Relaxed structures: Cmcm TaB(010) on Fm-3m TiN(100)

8 cells of TaB(010) on 9 of TiN(100), with [10-1] along [011]; the film is strained by +0.8% and −3.0% in the plane and +0.8% along its normal. The learned potential PET-MAD placed the film on the substrate, for up to three pairs of terminations. DFT then relaxed up to 6 Å on each side of the interface, with the rest of the substrate held and the rest of the film rigid, and the same atoms of each slab alone.

The strained slab of Cmcm TaB(010) alone (48 B and 48 Ta atoms), relaxed in r2SCAN+rVV10:
96
Lattice="8.9787 0 0 0 8.9787 0 0 0 25.6" pbc="T T F"
Ta 0.009 0.738 7.161
Ta 4.499 0.738 7.161
Ta 2.254 2.983 7.161
Ta 6.743 2.983 7.161
Ta 0.009 5.228 7.161
Ta 4.499 5.228 7.161
Ta 2.254 7.473 7.161
Ta 6.743 7.473 7.161
B 2.254 0.738 7.933
B 6.743 0.738 7.933
B 0.009 2.983 7.933
B 4.498 2.983 7.933
B 2.254 5.228 7.933
B 6.743 5.228 7.933
B 0.009 7.472 7.933
B 4.498 7.472 7.933
B 3.377 1.861 8.902
B 7.866 1.861 8.902
B 1.132 4.106 8.902
B 5.621 4.106 8.902
B 3.377 6.35 8.902
B 7.866 6.35 8.902
B 1.132 8.595 8.902
B 5.621 8.595 8.902
Ta 1.132 1.861 9.69
Ta 5.621 1.861 9.69
Ta 3.377 4.106 9.69
Ta 7.866 4.106 9.69
Ta 1.132 6.35 9.69
Ta 5.621 6.35 9.69
Ta 3.377 8.595 9.69
Ta 7.866 8.595 9.69
Ta 3.377 1.861 11.544
Ta 7.866 1.861 11.544
Ta 1.132 4.106 11.544
Ta 5.621 4.106 11.544
Ta 3.377 6.351 11.544
Ta 7.866 6.351 11.544
Ta 1.132 8.595 11.544
Ta 5.621 8.595 11.544
B 1.132 1.861 12.279
B 5.621 1.861 12.279
B 3.377 4.105 12.279
B 7.866 4.105 12.279
B 1.132 6.35 12.279
B 5.621 6.35 12.279
B 3.377 8.595 12.279
B 7.866 8.595 12.279
B 0.01 0.74 13.325
B 4.499 0.74 13.325
B 2.255 2.984 13.325
B 6.744 2.984 13.325
B 0.01 5.229 13.325
B 4.499 5.229 13.325
B 2.255 7.474 13.325
B 6.744 7.474 13.325
Ta 2.254 0.739 14.065
Ta 6.744 0.739 14.065
Ta 0.01 2.984 14.065
Ta 4.499 2.984 14.065
Ta 2.254 5.229 14.065
Ta 6.744 5.229 14.065
Ta 0.01 7.473 14.065
Ta 4.499 7.473 14.065
Ta 0.009 0.737 15.873
Ta 4.498 0.737 15.873
Ta 2.254 2.981 15.873
Ta 6.743 2.981 15.873
Ta 0.009 5.226 15.873
Ta 4.498 5.226 15.873
Ta 2.254 7.471 15.873
Ta 6.743 7.471 15.873
B 2.254 0.737 16.64
B 6.743 0.737 16.64
B 0.009 2.982 16.64
B 4.498 2.982 16.64
B 2.254 5.227 16.64
B 6.743 5.227 16.64
B 0.009 7.471 16.64
B 4.498 7.471 16.64
B 3.376 1.858 17.604
B 7.865 1.858 17.604
B 1.131 4.103 17.604
B 5.621 4.103 17.604
B 3.376 6.347 17.604
B 7.865 6.347 17.604
B 1.131 8.592 17.604
B 5.621 8.592 17.604
Ta 1.13 1.859 18.394
Ta 5.619 1.859 18.394
Ta 3.375 4.104 18.394
Ta 7.864 4.104 18.394
Ta 1.13 6.349 18.394
Ta 5.619 6.349 18.394
Ta 3.375 8.593 18.394
Ta 7.864 8.593 18.394

The interface (48 B, 54 N, 48 Ta and 54 Ti atoms), relaxed in r2SCAN+rVV10:
204
Lattice="8.9787 0 0 0 8.9787 0 0 0 38.4" pbc="T T F"
N 0.001 0 6.996
N 2.994 0 6.996
N 5.987 0 6.996
N 0.001 2.993 6.996
N 2.994 2.993 6.996
N 5.987 2.993 6.996
N 0.001 5.985 6.996
N 2.994 5.985 6.996
N 5.987 5.985 6.996
Ti 1.496 1.494 7.179
Ti 4.489 1.494 7.179
Ti 7.482 1.494 7.179
Ti 1.496 4.487 7.179
Ti 4.489 4.487 7.179
Ti 7.482 4.487 7.179
Ti 1.496 7.48 7.179
Ti 4.489 7.48 7.179
Ti 7.482 7.48 7.179
N 1.496 1.495 9.16
N 4.489 1.495 9.16
N 7.482 1.495 9.16
Ti 2.991 2.991 9.18
Ti 5.984 2.991 9.18
Ti 8.976 2.991 9.18
N 1.496 4.488 9.16
N 4.489 4.488 9.16
N 7.482 4.488 9.16
Ti 2.991 5.984 9.18
Ti 5.984 5.984 9.18
Ti 8.976 5.984 9.18
N 1.496 7.481 9.16
N 4.489 7.481 9.16
N 7.482 7.481 9.16
Ti 2.991 8.977 9.18
Ti 5.984 8.977 9.18
Ti 8.976 8.977 9.18
Ti 1.494 1.496 11.26
Ti 4.487 1.496 11.26
Ti 7.48 1.496 11.26
N -0.001 2.992 11.289
N 2.992 2.992 11.289
N 5.985 2.992 11.289
Ti 1.494 4.489 11.26
Ti 4.487 4.489 11.26
Ti 7.48 4.489 11.26
N -0.001 5.984 11.289
N 2.992 5.984 11.289
N 5.985 5.984 11.289
Ti 1.494 7.482 11.26
Ti 4.487 7.482 11.26
Ti 7.48 7.482 11.26
N -0.001 8.977 11.289
N 2.992 8.977 11.289
N 5.985 8.977 11.289
Ti 2.991 0 13.435
Ti 8.969 0.002 13.369
N 1.503 1.494 13.375
N 4.485 1.494 13.382
N 7.481 1.501 13.384
Ti 0.019 2.986 13.387
Ti 2.983 3.005 13.367
Ti 5.98 2.988 13.385
N 1.492 4.494 13.365
N 4.492 4.49 13.383
N 7.485 4.494 13.381
Ti 0.011 5.998 13.398
Ti 2.993 5.978 13.37
Ti 5.977 6.006 13.386
N 1.501 7.489 13.37
N 4.485 7.491 13.375
N 7.485 7.48 13.365
Ti 5.996 8.97 13.366
N 0.018 0.006 15.531
N 2.994 0.004 15.539
N 5.971 0.006 15.529
Ti 1.453 1.518 15.496
Ti 4.522 1.532 15.486
Ti 7.481 1.476 15.495
N 0.004 3.009 15.517
N 2.996 2.981 15.529
N 5.991 3.001 15.483
Ti 1.56 4.49 15.478
Ti 4.467 4.49 15.494
Ti 7.473 4.484 15.487
N 0.001 5.989 15.518
N 2.996 6.007 15.531
N 5.999 5.993 15.516
Ti 4.51 7.442 15.495
Ti 1.48 7.471 15.507
Ti 7.481 7.548 15.478
Ti 3.035 0.041 17.531
N 7.484 1.517 17.545
Ti 5.974 2.987 17.542
N 1.516 4.497 17.513
N 4.505 4.496 17.542
N 7.489 7.504 17.509
N 1.463 1.527 17.598
Ti 0.045 3.057 17.621
N 7.456 4.468 17.644
Ti 6.046 6.035 17.62
Ti 8.958 5.966 17.579
N 4.52 7.449 17.604
N 1.492 7.481 17.56
N 4.533 1.544 17.66
Ti 2.971 2.963 17.824
Ti 5.955 8.961 17.832
Ti 2.953 6.02 17.868
Ti 0.032 8.941 17.876
B 7.366 1.756 19.048
B 4.739 4.383 19.046
B 0.513 4.266 19.882
Ta 7.268 4.292 19.862
B 7.24 6.518 19.879
B 2.758 2.013 19.983
Ta 4.969 1.993 20.038
B 2.737 6.523 20.032
B 0.518 8.743 20.036
B 4.985 8.763 19.982
Ta 0.551 1.998 20.308
Ta 4.971 6.558 20.294
Ta 2.742 4.277 20.414
Ta 0.524 6.529 20.445
Ta 7.25 8.747 20.42
Ta 2.739 8.747 20.534
Ta 7.227 2.047 22.192
Ta 0.479 4.261 22.248
Ta 5.02 4.253 22.191
Ta 7.233 6.484 22.247
Ta 2.769 2.031 22.28
Ta 2.757 6.505 22.311
Ta 0.499 8.762 22.313
Ta 5.003 8.773 22.28
B 0.502 2.029 22.945
B 5.001 6.507 22.944
B 5.004 2.03 22.994
B 2.753 4.264 22.955
B 7.243 4.27 23.029
B 0.498 6.503 22.967
B 2.758 8.763 22.99
B 7.237 8.758 22.957
B 8.35 0.92 24.045
B 1.625 3.15 24.049
B 6.122 3.15 24.018
B 3.893 5.377 24.044
B 6.122 7.631 24.049
B 3.883 0.91 24.086
B 8.361 5.388 24.067
B 1.631 7.636 24.11
Ta 1.629 0.911 24.81
Ta 6.127 0.912 24.796
Ta 8.357 3.144 24.797
Ta 3.886 3.155 24.796
Ta 1.63 5.385 24.803
Ta 6.117 5.384 24.797
Ta 3.884 7.634 24.809
Ta 8.358 7.635 24.803
Ta 3.876 0.903 26.613
Ta 8.365 0.903 26.613
Ta 1.631 3.148 26.613
Ta 6.12 3.148 26.613
Ta 3.876 5.392 26.613
Ta 8.365 5.392 26.613
Ta 1.631 7.637 26.613
Ta 6.12 7.637 26.613
B 1.632 0.903 27.336
B 6.122 0.903 27.336
B 3.877 3.147 27.336
B 8.366 3.147 27.336
B 1.632 5.392 27.336
B 6.122 5.392 27.336
B 3.877 7.637 27.336
B 8.366 7.637 27.336
B 2.755 2.026 28.426
B 7.244 2.026 28.426
B 0.51 4.27 28.426
B 5 4.27 28.426
B 2.755 6.515 28.426
B 7.244 6.515 28.426
B 0.51 8.76 28.426
B 5 8.76 28.426
Ta 0.511 2.024 29.113
Ta 5 2.024 29.113
Ta 2.755 4.269 29.113
Ta 7.245 4.269 29.113
Ta 0.511 6.513 29.113
Ta 5 6.513 29.113
Ta 2.755 8.758 29.113
Ta 7.245 8.758 29.113
Ta 2.757 2.024 31.015
Ta 7.246 2.024 31.015
Ta 0.512 4.269 31.015
Ta 5.001 4.269 31.015
Ta 2.757 6.513 31.015
Ta 7.246 6.513 31.015
Ta 0.512 8.758 31.015
Ta 5.001 8.758 31.015
B 0.513 2.024 31.402
B 5.002 2.024 31.402
B 2.757 4.269 31.402
B 7.247 4.269 31.402
B 0.513 6.513 31.402
B 5.002 6.513 31.402
B 2.757 8.758 31.402
B 7.247 8.758 31.402

The strained slab of Cmcm TaB(010) alone (48 B and 48 Ta atoms), relaxed in r2SCAN+rVV10:
96
Lattice="8.9787 0 0 0 8.9787 0 0 0 25.6" pbc="T T F"
B 2.797 2.084 7.006
B 7.286 2.084 7.006
B 0.552 4.328 7.006
B 5.042 4.328 7.006
B 2.797 6.573 7.006
B 7.286 6.573 7.006
B 0.552 8.818 7.006
B 5.042 8.818 7.006
Ta 0.552 2.084 7.46
Ta 5.041 2.084 7.46
Ta 2.797 4.328 7.46
Ta 7.286 4.328 7.46
Ta 0.552 6.573 7.46
Ta 5.041 6.573 7.46
Ta 2.797 8.818 7.46
Ta 7.286 8.818 7.46
Ta 2.796 2.084 9.386
Ta 7.286 2.084 9.386
Ta 0.552 4.328 9.386
Ta 5.041 4.328 9.386
Ta 2.796 6.573 9.386
Ta 7.286 6.573 9.386
Ta 0.552 8.818 9.386
Ta 5.041 8.818 9.386
B 0.552 2.084 10.053
B 5.041 2.084 10.053
B 2.796 4.329 10.053
B 7.286 4.329 10.053
B 0.552 6.573 10.053
B 5.041 6.573 10.053
B 2.796 8.818 10.053
B 7.286 8.818 10.053
B 3.918 0.961 11.176
B 8.408 0.961 11.176
B 1.674 3.206 11.176
B 6.163 3.206 11.176
B 3.918 5.451 11.176
B 8.408 5.451 11.176
B 1.674 7.695 11.176
B 6.163 7.695 11.176
Ta 1.674 0.961 11.902
Ta 6.163 0.961 11.902
Ta 3.918 3.206 11.902
Ta 8.408 3.206 11.902
Ta 1.674 5.451 11.902
Ta 6.163 5.451 11.902
Ta 3.918 7.695 11.902
Ta 8.408 7.695 11.902
Ta 3.918 0.962 13.713
Ta 8.408 0.962 13.713
Ta 1.674 3.206 13.713
Ta 6.163 3.206 13.713
Ta 3.918 5.451 13.713
Ta 8.408 5.451 13.713
Ta 1.674 7.696 13.713
Ta 6.163 7.696 13.713
B 1.675 0.961 14.435
B 6.164 0.961 14.435
B 3.92 3.206 14.435
B 8.409 3.206 14.435
B 1.675 5.45 14.435
B 6.164 5.45 14.435
B 3.92 7.695 14.435
B 8.409 7.695 14.435
B 2.798 2.084 15.526
B 7.287 2.084 15.526
B 0.553 4.329 15.526
B 5.042 4.329 15.526
B 2.798 6.573 15.526
B 7.287 6.573 15.526
B 0.553 8.818 15.526
B 5.042 8.818 15.526
Ta 0.553 2.083 16.213
Ta 5.043 2.083 16.213
Ta 2.798 4.327 16.213
Ta 7.287 4.327 16.213
Ta 0.553 6.572 16.213
Ta 5.043 6.572 16.213
Ta 2.798 8.817 16.213
Ta 7.287 8.817 16.213
Ta 2.8 2.083 18.114
Ta 7.289 2.083 18.114
Ta 0.555 4.327 18.114
Ta 5.044 4.327 18.114
Ta 2.8 6.572 18.114
Ta 7.289 6.572 18.114
Ta 0.555 8.817 18.114
Ta 5.044 8.817 18.114
B 0.555 2.082 18.502
B 5.045 2.082 18.502
B 2.8 4.327 18.502
B 7.289 4.327 18.502
B 0.555 6.572 18.502
B 5.045 6.572 18.502
B 2.8 8.816 18.502
B 7.289 8.816 18.502
